Relaxed structures: P63/mcm Mn5Ge3(10-10) on Fm-3m Au(110)

1 cell of Mn5Ge3(10-10) on 3 of Au(110), with [0001] along [1-1-2]; the film is strained by +1.1% and −0.6% in the plane and −0.3% along its normal. The learned potential PET-MAD placed the film on the substrate, for up to three pairs of terminations. DFT then relaxed up to 6 Å on each side of the interface, with the rest of the substrate held and the rest of the film rigid, and the same atoms of each slab alone.

The interface (24 Au, 12 Ge and 20 Mn atoms), relaxed in r2SCAN+rVV10:
56
Lattice="2.9074 4.1116 0 -5.8147 4.1116 0 0 0 35.84" pbc="T T F"
Au -1.448 2.052 6.507
Au -4.355 6.164 6.507
Au -1.448 6.164 6.507
Au -5.81 4.108 7.766
Au -2.903 4.108 7.766
Au 0.004 4.108 7.766
Au -1.45 2.054 9.35
Au -4.357 6.166 9.35
Au -1.45 6.166 9.35
Au -5.813 4.112 10.764
Au -2.906 4.112 10.764
Au 0.001 4.112 10.764
Au -1.45 2.056 12.2
Au -4.357 6.159 12.226
Au -1.45 6.175 12.226
Au 0.007 4.11 13.635
Au -2.897 4.123 13.681
Au -2.902 8.207 13.681
Au -1.444 2.053 15.058
Au -4.338 6.139 15.15
Au -1.457 6.189 15.152
Au 0.011 4.107 16.503
Au -2.828 4.117 16.604
Au 2.849 4.099 16.603
Ge 0.405 2.127 18.066
Ge -0.387 6.089 18.064
Mn -2.898 6.164 18.466
Mn -4.351 4.107 18.757
Mn -1.399 3.611 19.061
Mn 1.418 4.605 19.063
Mn 0.608 2.119 20.591
Mn -0.587 6.096 20.591
Ge -2.96 4.742 20.653
Ge -2.835 7.585 20.653
Mn -1.423 3.587 22.177
Mn 1.444 4.625 22.177
Mn -4.35 4.106 22.685
Mn -2.897 6.162 22.726
Ge 0.43 2.261 23.083
Ge -0.409 5.951 23.084
Ge 2.497 3.89 24.413
Ge -2.476 4.322 24.413
Mn -1.443 2.05 24.794
Mn 0.011 4.106 24.794
Mn -4.325 5.63 25.363
Mn -1.468 6.693 25.363
Ge -0.105 2.646 26.857
Mn -2.22 4.142 26.857
Mn 2.241 4.07 26.857
Ge 0.126 5.566 26.857
Mn -4.325 5.63 28.35
Mn -1.468 6.693 28.35
Mn -1.443 2.05 28.919
Mn 0.011 4.106 28.919
Ge 2.497 3.89 29.3
Ge -2.476 4.322 29.3

The strained slab of P63/mcm Mn5Ge3(10-10) alone (12 Ge and 20 Mn atoms), relaxed in r2SCAN+rVV10:
32
Lattice="2.9074 4.1116 0 -5.8147 4.1116 0 0 0 25.6" pbc="T T F"
Ge 0.476 2.216 7.042
Ge -0.44 5.947 7.042
Mn -4.343 4.081 7.56
Mn -2.889 6.138 7.56
Mn -1.391 3.536 8.084
Mn 1.427 4.627 8.084
Mn 0.649 2.094 9.65
Ge -2.99 4.667 9.65
Mn -0.613 6.07 9.65
Ge -2.788 7.608 9.65
Mn -1.421 3.557 11.191
Mn 1.457 4.606 11.191
Mn -4.343 4.081 11.729
Mn -2.889 6.137 11.729
Ge 0.437 2.243 12.126
Ge -0.401 5.92 12.126
Ge 2.504 3.865 13.451
Ge -2.468 4.298 13.451
Mn -1.435 2.026 13.832
Mn 0.018 4.082 13.832
Mn -4.318 5.606 14.401
Mn -1.461 6.669 14.401
Ge -0.097 2.621 15.895
Mn 2.249 4.046 15.895
Mn -2.213 4.117 15.895
Ge 0.134 5.542 15.895
Mn -4.318 5.606 17.388
Mn -1.461 6.669 17.388
Mn -1.435 2.026 17.957
Mn 0.018 4.082 17.957
Ge 2.504 3.865 18.338
Ge -2.468 4.298 18.338
